Relaxed structures from a DFT study of the MnP-type PtSi(010) / 7.5 O atoms per nm² / MnP-type PtSi(010) junction

They can include metastable forms and reference structures, such as a clean host or a free molecule. Learned potentials proposed many of the starting structures, and made any amorphous part.

One of the parted halves (O4Pt28Si29), relaxed in r2SCAN with the first 24 atoms held:
61
Lattice="8.1829 0 0 0.4734 8.1692 0 0 0 39" pbc="T T F"
Pt 7.499 1.401 27.757
Si 3.665 3.069 27.757
Si 0.287 3.742 27.757
Pt 6.059 3.903 27.757
Pt 3.645 5.485 27.757
Si 7.994 7.154 27.757
Si 4.615 7.827 27.757
Pt 2.204 7.987 27.757
Pt 3.355 1.457 29.562
Si 0.944 1.617 29.562
Si 5.749 2.29 29.562
Pt 1.915 3.959 29.562
Pt 7.683 5.541 29.562
Si 5.272 5.702 29.562
Si 1.894 6.375 29.562
Pt 6.243 8.044 29.562
Pt 7.499 1.401 31.367
Si 3.665 3.069 31.367
Si 0.287 3.742 31.367
Pt 6.059 3.903 31.367
Pt 3.645 5.485 31.367
Si 7.994 7.154 31.367
Si 4.615 7.827 31.367
Pt 2.204 7.987 31.367
O 4.501 0.417 19.173
O 3.139 2.636 19.253
O 0.543 4.984 19.396
O 6.935 6.898 19.383
Si 3.002 1.009 19.486
Si 8.372 6.479 20.073
Si 5.559 7.39 20.148
Si 3.642 3.408 20.623
Si 8.357 3.865 20.57
Pt 1.925 7.962 20.646
Pt 7.501 1.713 20.755
Pt 3.803 5.857 20.778
Pt 5.885 4.022 20.898
Si 0.962 1.563 22.326
Si 5.702 2.203 22.306
Pt 1.949 3.971 22.28
Pt 3.334 1.444 22.426
Pt 7.772 5.525 22.383
Si 1.913 6.401 22.381
Pt 6.318 8.015 22.386
Si 5.374 5.766 22.493
Si 3.685 3.075 24.135
Si 0.307 3.719 24.11
Si 8.024 7.173 24.141
Si 4.604 7.839 24.086
Pt 7.524 1.432 24.187
Pt 6.045 3.875 24.174
Pt 3.643 5.495 24.2
Pt 2.199 7.994 24.251
Pt 1.922 3.937 25.948
Pt 6.235 8.028 25.911
Pt 3.376 1.46 25.961
Si 0.952 1.629 25.977
Si 5.751 2.28 25.971
Pt 7.698 5.538 25.951
Si 5.288 5.695 25.972
Si 1.893 6.354 25.981

One of the parted halves (O3Pt28Si28), relaxed in r2SCAN with the first 24 atoms held:
59
Lattice="8.1829 0 0 0.4734 8.1692 0 0 0 39" pbc="T T F"
Pt 1.628 0.217 6.5
Pt 7.396 1.799 6.5
Si 4.985 1.96 6.5
Si 1.607 2.633 6.5
Pt 5.956 4.301 6.5
Pt 3.541 5.884 6.5
Si 1.13 6.044 6.5
Si 5.935 6.717 6.5
Si 0 0 8.305
Pt 5.772 0.16 8.305
Pt 3.357 1.743 8.305
Si 7.706 3.412 8.305
Si 4.328 4.084 8.305
Pt 1.917 4.245 8.305
Pt 7.685 5.827 8.305
Si 3.852 7.496 8.305
Pt 1.628 0.217 10.11
Pt 7.396 1.799 10.11
Si 4.985 1.96 10.11
Si 1.607 2.633 10.11
Pt 5.956 4.301 10.11
Pt 3.541 5.884 10.11
Si 1.13 6.044 10.11
Si 5.935 6.717 10.11
Pt 5.778 0.17 11.905
Pt 3.353 1.753 11.938
Si 7.711 3.427 11.89
Si 4.34 4.081 11.918
Pt 1.901 4.228 11.906
Pt 7.696 5.845 11.931
Si 3.844 7.536 11.877
Si 0.033 0.017 11.971
Pt 3.583 5.872 13.562
Pt 7.453 1.818 13.676
Si 5.004 1.991 13.724
Si 1.616 2.585 13.731
Pt 5.981 4.272 13.706
Si 1.15 6.08 13.708
Si 5.922 6.688 13.704
Pt 1.626 0.155 13.87
Pt 1.839 4.362 15.317
Pt 5.641 0.257 15.364
Pt 3.335 1.915 15.46
Si 7.784 3.459 15.542
Si 4.299 4.127 15.533
Pt 7.678 5.944 15.458
Si 3.941 7.473 15.493
Si 8.009 0.154 15.695
Pt 1.772 0.056 17.048
Pt 6.055 4.066 17.058
Si 5.712 1.755 17.24
Pt 3.809 5.785 17.168
Si 1.279 6.095 17.154
Pt 8.015 1.949 17.314
Si 3.065 1.661 18.062
O 4.655 1.478 18.483
O 1.074 5.163 18.542
Si 2.625 4.582 18.76
O 2.519 2.952 18.923

One of the parted halves (O2Pt28Si28), relaxed in r2SCAN with the first 24 atoms held:
58
Lattice="8.1829 0 0 0.4734 8.1692 0 0 0 39" pbc="T T F"
Pt 7.499 1.401 27.757
Si 3.665 3.069 27.757
Si 0.287 3.742 27.757
Pt 6.059 3.903 27.757
Pt 3.645 5.485 27.757
Si 7.994 7.154 27.757
Si 4.615 7.827 27.757
Pt 2.204 7.987 27.757
Pt 3.355 1.457 29.562
Si 0.944 1.617 29.562
Si 5.749 2.29 29.562
Pt 1.915 3.959 29.562
Pt 7.683 5.541 29.562
Si 5.272 5.702 29.562
Si 1.894 6.375 29.562
Pt 6.243 8.044 29.562
Pt 7.499 1.401 31.367
Si 3.665 3.069 31.367
Si 0.287 3.742 31.367
Pt 6.059 3.903 31.367
Pt 3.645 5.485 31.367
Si 7.994 7.154 31.367
Si 4.615 7.827 31.367
Pt 2.204 7.987 31.367
O 7.203 6.815 19.203
O 0.688 4.784 19.492
Si 6.009 0.058 19.71
Si 8.508 6.317 20.075
Si 4.344 7.815 20.561
Pt 7.414 1.587 20.747
Si 8.277 3.758 20.67
Pt 1.923 7.901 20.735
Pt 5.824 3.966 20.817
Pt 3.621 5.617 20.844
Si 1.008 1.651 22.248
Pt 3.38 1.312 22.314
Si 5.624 2.233 22.289
Pt 7.773 5.503 22.329
Si 5.328 5.687 22.37
Si 1.921 6.296 22.449
Pt 6.253 7.944 22.494
Pt 1.952 3.873 22.559
Pt 7.493 1.446 24.108
Si 3.694 3.013 24.07
Si 7.998 7.18 24.104
Si 0.254 3.716 24.196
Pt 6.027 3.884 24.183
Pt 3.671 5.485 24.214
Si 4.569 7.823 24.175
Pt 2.156 7.974 24.213
Pt 3.356 1.451 25.933
Si 0.925 1.61 25.933
Pt 7.693 5.547 25.916
Si 5.748 2.278 25.972
Pt 1.912 3.931 25.975
Si 5.287 5.7 25.973
Si 1.897 6.352 25.98
Pt 6.242 8.038 25.959

One of the parted halves (O2Pt28Si27), relaxed in r2SCAN with the first 24 atoms held:
57
Lattice="8.1829 0 0 0.4734 8.1692 0 0 0 39" pbc="T T F"
Pt 1.628 0.217 6.5
Pt 7.396 1.799 6.5
Si 4.985 1.96 6.5
Si 1.607 2.633 6.5
Pt 5.956 4.301 6.5
Pt 3.541 5.884 6.5
Si 1.13 6.044 6.5
Si 5.935 6.717 6.5
Si 0 0 8.305
Pt 5.772 0.16 8.305
Pt 3.357 1.743 8.305
Si 7.706 3.412 8.305
Si 4.328 4.084 8.305
Pt 1.917 4.245 8.305
Pt 7.685 5.827 8.305
Si 3.852 7.496 8.305
Pt 1.628 0.217 10.11
Pt 7.396 1.799 10.11
Si 4.985 1.96 10.11
Si 1.607 2.633 10.11
Pt 5.956 4.301 10.11
Pt 3.541 5.884 10.11
Si 1.13 6.044 10.11
Si 5.935 6.717 10.11
Pt 3.366 1.776 11.826
Pt 7.702 5.871 11.843
Si 7.68 3.446 11.892
Si 4.303 4.089 11.917
Si 3.83 7.531 11.894
Si 0.017 0.01 11.958
Pt 5.761 0.143 11.97
Pt 1.864 4.221 12.052
Pt 7.415 1.795 13.6
Si 5.023 1.982 13.615
Pt 6.004 4.293 13.619
Pt 1.674 0.161 13.66
Pt 3.61 5.845 13.661
Si 1.199 6.095 13.664
Si 5.934 6.764 13.846
Si 1.494 2.638 13.912
Pt 3.326 1.798 15.241
Pt 7.739 5.866 15.298
Si 7.463 3.441 15.471
Si 3.796 4.23 15.491
Si 3.854 7.352 15.593
Pt 5.549 0.092 15.775
Pt 1.462 3.71 16.38
Pt 1.806 8.098 16.598
Pt 5.678 4.165 16.891
Pt 7.314 1.724 17.142
Si 4.885 2.04 17.198
Pt 3.495 5.766 17.237
Si 7.732 7.532 17.199
Si 1.16 5.8 17.384
Si 2.164 1.825 17.551
O 3.651 1.811 18.321
O 8.034 6.323 18.334

One of the parted halves (O3Pt28Si29), relaxed in r2SCAN with the first 24 atoms held:
60
Lattice="8.1829 0 0 0.4734 8.1692 0 0 0 39" pbc="T T F"
Pt 7.499 1.401 27.757
Si 3.665 3.069 27.757
Si 0.287 3.742 27.757
Pt 6.059 3.903 27.757
Pt 3.645 5.485 27.757
Si 7.994 7.154 27.757
Si 4.615 7.827 27.757
Pt 2.204 7.987 27.757
Pt 3.355 1.457 29.562
Si 0.944 1.617 29.562
Si 5.749 2.29 29.562
Pt 1.915 3.959 29.562
Pt 7.683 5.541 29.562
Si 5.272 5.702 29.562
Si 1.894 6.375 29.562
Pt 6.243 8.044 29.562
Pt 7.499 1.401 31.367
Si 3.665 3.069 31.367
Si 0.287 3.742 31.367
Pt 6.059 3.903 31.367
Pt 3.645 5.485 31.367
Si 7.994 7.154 31.367
Si 4.615 7.827 31.367
Pt 2.204 7.987 31.367
O 4.476 0.496 19.261
O 0.507 5.02 19.388
O 6.9 6.936 19.391
Si 3.054 1.217 19.73
Si 8.335 6.507 20.081
Si 5.514 7.408 20.16
Si 3.64 3.315 20.594
Si 8.346 3.883 20.555
Pt 7.513 1.721 20.747
Pt 1.902 7.98 20.654
Pt 3.792 5.83 20.752
Pt 5.879 4.006 20.887
Pt 1.93 3.971 22.249
Si 0.959 1.586 22.343
Si 5.696 2.201 22.314
Pt 7.764 5.532 22.381
Si 1.932 6.392 22.356
Pt 6.331 8.011 22.397
Pt 3.328 1.426 22.465
Si 5.364 5.761 22.467
Si 0.312 3.724 24.099
Si 8.027 7.169 24.149
Si 4.603 7.828 24.079
Pt 7.525 1.433 24.184
Si 3.69 3.071 24.156
Pt 6.05 3.873 24.19
Pt 3.648 5.489 24.177
Pt 2.196 7.987 24.236
Pt 1.926 3.936 25.932
Pt 6.231 8.022 25.898
Pt 3.373 1.451 25.986
Si 0.951 1.627 25.976
Si 5.75 2.273 25.975
Pt 7.704 5.538 25.96
Si 5.285 5.687 25.963
Si 1.897 6.353 25.978

One of the parted halves (OPt28Si27), relaxed in r2SCAN with the first 24 atoms held:
56
Lattice="8.1829 0 0 0.4734 8.1692 0 0 0 39" pbc="T T F"
Pt 1.628 0.217 6.5
Pt 7.396 1.799 6.5
Si 4.985 1.96 6.5
Si 1.607 2.633 6.5
Pt 5.956 4.301 6.5
Pt 3.541 5.884 6.5
Si 1.13 6.044 6.5
Si 5.935 6.717 6.5
Si 0 0 8.305
Pt 5.772 0.16 8.305
Pt 3.357 1.743 8.305
Si 7.706 3.412 8.305
Si 4.328 4.084 8.305
Pt 1.917 4.245 8.305
Pt 7.685 5.827 8.305
Si 3.852 7.496 8.305
Pt 1.628 0.217 10.11
Pt 7.396 1.799 10.11
Si 4.985 1.96 10.11
Si 1.607 2.633 10.11
Pt 5.956 4.301 10.11
Pt 3.541 5.884 10.11
Si 1.13 6.044 10.11
Si 5.935 6.717 10.11
Si 8.175 0.004 11.899
Pt 5.749 0.145 11.904
Pt 3.38 1.762 11.944
Si 7.704 3.456 11.88
Si 4.316 4.103 11.904
Pt 1.887 4.242 11.856
Pt 7.683 5.872 11.936
Si 3.848 7.496 11.944
Pt 1.633 0.188 13.63
Pt 7.424 1.817 13.61
Pt 3.563 5.806 13.629
Si 1.613 2.608 13.672
Pt 5.963 4.293 13.686
Si 1.176 6.073 13.721
Si 4.999 1.949 13.752
Si 5.815 6.731 13.809
Pt 5.78 0.221 15.428
Pt 1.892 4.219 15.423
Pt 7.67 5.883 15.415
Si 8.634 8.141 15.428
Si 7.695 3.476 15.473
Si 4.315 4.131 15.492
Pt 3.494 1.822 15.602
Pt 1.768 0.141 16.973
Pt 7.651 1.725 17.003
Pt 3.631 5.846 16.97
Pt 5.963 4.123 17.081
Si 1.269 6.146 17.063
Si 4.632 7.876 17.137
Si 1.666 2.546 17.219
Si 5.307 1.93 17.313
O 4.733 0.757 18.346

One of the parted halves (O4Pt28Si29), relaxed in r2SCAN with the first 24 atoms held:
61
Lattice="8.1829 0 0 0.4734 8.1692 0 0 0 39" pbc="T T F"
Pt 7.499 1.401 27.757
Si 3.665 3.069 27.757
Si 0.287 3.742 27.757
Pt 6.059 3.903 27.757
Pt 3.645 5.485 27.757
Si 7.994 7.154 27.757
Si 4.615 7.827 27.757
Pt 2.204 7.987 27.757
Pt 3.355 1.457 29.562
Si 0.944 1.617 29.562
Si 5.749 2.29 29.562
Pt 1.915 3.959 29.562
Pt 7.683 5.541 29.562
Si 5.272 5.702 29.562
Si 1.894 6.375 29.562
Pt 6.243 8.044 29.562
Pt 7.499 1.401 31.367
Si 3.665 3.069 31.367
Si 0.287 3.742 31.367
Pt 6.059 3.903 31.367
Pt 3.645 5.485 31.367
Si 7.994 7.154 31.367
Si 4.615 7.827 31.367
Pt 2.204 7.987 31.367
O 2.993 2.64 19.099
O 4.457 0.436 19.246
O 0.879 4.18 19.296
O 6.898 6.856 19.427
Si 2.499 4.116 19.628
Si 3.219 1.258 19.924
Si 5.393 7.231 20.046
Si 8.194 3.789 20.646
Si 7.957 7.279 20.65
Pt 5.835 3.942 20.728
Pt 3.747 5.706 20.676
Pt 1.978 8.067 20.778
Pt 7.403 1.588 20.881
Si 5.615 2.261 22.289
Si 2.001 6.31 22.315
Pt 3.396 1.396 22.395
Si 0.992 1.664 22.374
Pt 1.974 3.917 22.399
Pt 7.778 5.516 22.404
Si 5.335 5.655 22.415
Pt 6.269 7.963 22.351
Si 3.692 3.065 24.101
Si 0.295 3.73 24.146
Si 4.604 7.807 24.119
Pt 2.174 7.985 24.124
Pt 7.507 1.44 24.212
Pt 6.045 3.882 24.16
Pt 3.651 5.486 24.233
Si 8.002 7.181 24.163
Pt 3.368 1.464 25.926
Si 1.899 6.381 25.945
Si 0.962 1.605 25.971
Si 5.751 2.283 25.963
Pt 1.918 3.942 25.968
Pt 7.7 5.532 25.956
Si 5.295 5.699 25.979
Pt 6.238 8.035 25.951

One of the parted halves (O2Pt28Si27), relaxed in r2SCAN with the first 24 atoms held:
57
Lattice="8.1829 0 0 0.4734 8.1692 0 0 0 39" pbc="T T F"
Pt 1.628 0.217 6.5
Pt 7.396 1.799 6.5
Si 4.985 1.96 6.5
Si 1.607 2.633 6.5
Pt 5.956 4.301 6.5
Pt 3.541 5.884 6.5
Si 1.13 6.044 6.5
Si 5.935 6.717 6.5
Si 0 0 8.305
Pt 5.772 0.16 8.305
Pt 3.357 1.743 8.305
Si 7.706 3.412 8.305
Si 4.328 4.084 8.305
Pt 1.917 4.245 8.305
Pt 7.685 5.827 8.305
Si 3.852 7.496 8.305
Pt 1.628 0.217 10.11
Pt 7.396 1.799 10.11
Si 4.985 1.96 10.11
Si 1.607 2.633 10.11
Pt 5.956 4.301 10.11
Pt 3.541 5.884 10.11
Si 1.13 6.044 10.11
Si 5.935 6.717 10.11
Si 8.172 0.007 11.903
Pt 5.763 0.144 11.901
Si 7.695 3.432 11.89
Si 4.307 4.098 11.893
Pt 1.891 4.239 11.862
Pt 7.682 5.861 11.937
Si 3.874 7.498 11.929
Pt 3.384 1.744 11.986
Pt 1.63 0.161 13.647
Pt 7.398 1.802 13.629
Si 1.58 2.541 13.6
Pt 5.949 4.273 13.647
Pt 3.616 5.86 13.612
Si 1.172 6.093 13.704
Si 5.862 6.741 13.838
Si 4.932 1.9 13.877
Pt 1.935 4.252 15.175
Si 7.725 3.479 15.415
Pt 7.707 5.874 15.42
Pt 5.774 0.25 15.493
Si 4.359 4.058 15.45
Si 0.481 8.082 15.512
Pt 3.42 1.88 15.943
Pt 3.836 5.928 16.762
Pt 7.733 1.746 16.985
Pt 6.024 4.121 17.042
Pt 2.165 8.101 17.146
Si 1.566 2.902 17.24
Si 1.529 5.75 17.199
Si 4.601 8.007 17.264
Si 5.392 1.94 17.425
O 1.485 4.332 18.143
O 4.823 0.776 18.487

One of the parted halves (O3Pt28Si29), relaxed in r2SCAN with the first 24 atoms held:
60
Lattice="8.1829 0 0 0.4734 8.1692 0 0 0 39" pbc="T T F"
Pt 7.499 1.401 27.757
Si 3.665 3.069 27.757
Si 0.287 3.742 27.757
Pt 6.059 3.903 27.757
Pt 3.645 5.485 27.757
Si 7.994 7.154 27.757
Si 4.615 7.827 27.757
Pt 2.204 7.987 27.757
Pt 3.355 1.457 29.562
Si 0.944 1.617 29.562
Si 5.749 2.29 29.562
Pt 1.915 3.959 29.562
Pt 7.683 5.541 29.562
Si 5.272 5.702 29.562
Si 1.894 6.375 29.562
Pt 6.243 8.044 29.562
Pt 7.499 1.401 31.367
Si 3.665 3.069 31.367
Si 0.287 3.742 31.367
Pt 6.059 3.903 31.367
Pt 3.645 5.485 31.367
Si 7.994 7.154 31.367
Si 4.615 7.827 31.367
Pt 2.204 7.987 31.367
O 2.871 2.673 19.147
O 4.389 0.468 19.243
O 6.86 6.92 19.405
Si 2.318 4.139 19.719
Si 3.169 1.297 19.951
Si 5.357 7.27 20.041
Si 8.318 3.793 20.578
Si 7.937 7.297 20.627
Pt 5.929 4.002 20.737
Pt 3.739 5.704 20.679
Pt 1.959 8.071 20.807
Pt 7.421 1.605 20.873
Si 5.594 2.293 22.23
Si 2.007 6.295 22.328
Pt 6.257 7.983 22.341
Pt 3.39 1.395 22.399
Si 0.983 1.687 22.391
Pt 7.781 5.549 22.371
Si 5.324 5.669 22.403
Pt 1.989 3.918 22.467
Si 3.702 3.068 24.104
Pt 6.043 3.885 24.138
Si 7.999 7.174 24.145
Si 4.605 7.812 24.121
Pt 2.169 7.985 24.116
Pt 7.504 1.437 24.227
Si 0.283 3.736 24.161
Pt 3.658 5.495 24.257
Pt 3.37 1.466 25.922
Pt 7.702 5.531 25.944
Si 1.894 6.388 25.942
Si 0.965 1.605 25.974
Si 5.754 2.287 25.953
Pt 1.919 3.945 25.988
Si 5.302 5.703 25.987
Pt 6.239 8.032 25.953

One of the parted halves (O4Pt28Si28), relaxed in r2SCAN with the first 24 atoms held:
60
Lattice="8.1829 0 0 0.4734 8.1692 0 0 0 39" pbc="T T F"
Pt 1.628 0.217 6.5
Pt 7.396 1.799 6.5
Si 4.985 1.96 6.5
Si 1.607 2.633 6.5
Pt 5.956 4.301 6.5
Pt 3.541 5.884 6.5
Si 1.13 6.044 6.5
Si 5.935 6.717 6.5
Si 0 0 8.305
Pt 5.772 0.16 8.305
Pt 3.357 1.743 8.305
Si 7.706 3.412 8.305
Si 4.328 4.084 8.305
Pt 1.917 4.245 8.305
Pt 7.685 5.827 8.305
Si 3.852 7.496 8.305
Pt 1.628 0.217 10.11
Pt 7.396 1.799 10.11
Si 4.985 1.96 10.11
Si 1.607 2.633 10.11
Pt 5.956 4.301 10.11
Pt 3.541 5.884 10.11
Si 1.13 6.044 10.11
Si 5.935 6.717 10.11
Si 8.169 0.009 11.885
Pt 5.765 0.156 11.913
Pt 3.371 1.755 11.914
Si 7.708 3.425 11.898
Si 4.303 4.09 11.883
Pt 1.882 4.233 11.895
Si 3.854 7.493 11.938
Pt 7.693 5.86 11.959
Pt 1.641 0.197 13.598
Pt 5.957 4.251 13.618
Pt 3.595 5.819 13.639
Pt 7.424 1.816 13.692
Si 4.99 1.92 13.748
Si 1.616 2.61 13.727
Si 1.193 6.104 13.751
Si 5.826 6.715 13.771
Si 4.305 4.073 15.433
Pt 1.916 4.344 15.404
Pt 7.625 5.894 15.412
Si 8.591 8.149 15.359
Pt 5.711 0.138 15.499
Pt 3.386 1.764 15.533
Si 7.772 3.517 15.517
Pt 3.887 6.05 16.9
Pt 7.636 1.735 16.969
Pt 5.956 4.028 17.005
Pt 2.014 8.055 17.01
Si 5.133 1.851 17.232
Si 1.737 2.274 17.213
Si 8.38 6.607 17.649
Si 5.562 7.476 17.726
Si 2.242 4.796 17.831
O 2.325 3.262 18.426
O 6.985 6.981 18.435
O 4.769 0.782 18.46
O 0.91 5.418 18.548

One of the parted halves (OPt28Si28), relaxed in r2SCAN with the first 24 atoms held:
57
Lattice="8.1829 0 0 0.4734 8.1692 0 0 0 39" pbc="T T F"
Pt 7.499 1.401 27.757
Si 3.665 3.069 27.757
Si 0.287 3.742 27.757
Pt 6.059 3.903 27.757
Pt 3.645 5.485 27.757
Si 7.994 7.154 27.757
Si 4.615 7.827 27.757
Pt 2.204 7.987 27.757
Pt 3.355 1.457 29.562
Si 0.944 1.617 29.562
Si 5.749 2.29 29.562
Pt 1.915 3.959 29.562
Pt 7.683 5.541 29.562
Si 5.272 5.702 29.562
Si 1.894 6.375 29.562
Pt 6.243 8.044 29.562
Pt 7.499 1.401 31.367
Si 3.665 3.069 31.367
Si 0.287 3.742 31.367
Pt 6.059 3.903 31.367
Pt 3.645 5.485 31.367
Si 7.994 7.154 31.367
Si 4.615 7.827 31.367
Pt 2.204 7.987 31.367
Si 5.927 6.102 19.28
O 7.434 6.842 19.274
Si 4.504 7.767 20.507
Si 0.358 3.708 20.557
Pt 6.183 4.146 20.589
Si 8.079 7.389 20.681
Pt 2.145 8.08 20.814
Pt 7.458 1.609 20.9
Pt 3.663 5.543 20.852
Si 5.591 2.404 22.134
Si 1.946 6.327 22.334
Pt 6.239 7.984 22.296
Pt 3.463 1.424 22.415
Si 1.06 1.639 22.382
Pt 1.931 3.893 22.443
Si 5.361 5.635 22.385
Pt 7.787 5.595 22.478
Si 3.694 3.066 24.115
Si 0.279 3.737 24.146
Pt 6.051 3.9 24.138
Si 4.623 7.83 24.109
Pt 7.516 1.435 24.2
Pt 3.657 5.491 24.215
Si 8.002 7.206 24.193
Pt 2.194 7.982 24.166
Pt 3.376 1.461 25.948
Si 5.757 2.29 25.939
Pt 6.243 8.038 25.945
Si 0.961 1.607 25.963
Pt 1.912 3.937 25.962
Pt 7.697 5.538 25.956
Si 5.286 5.704 25.975
Si 1.907 6.365 25.952
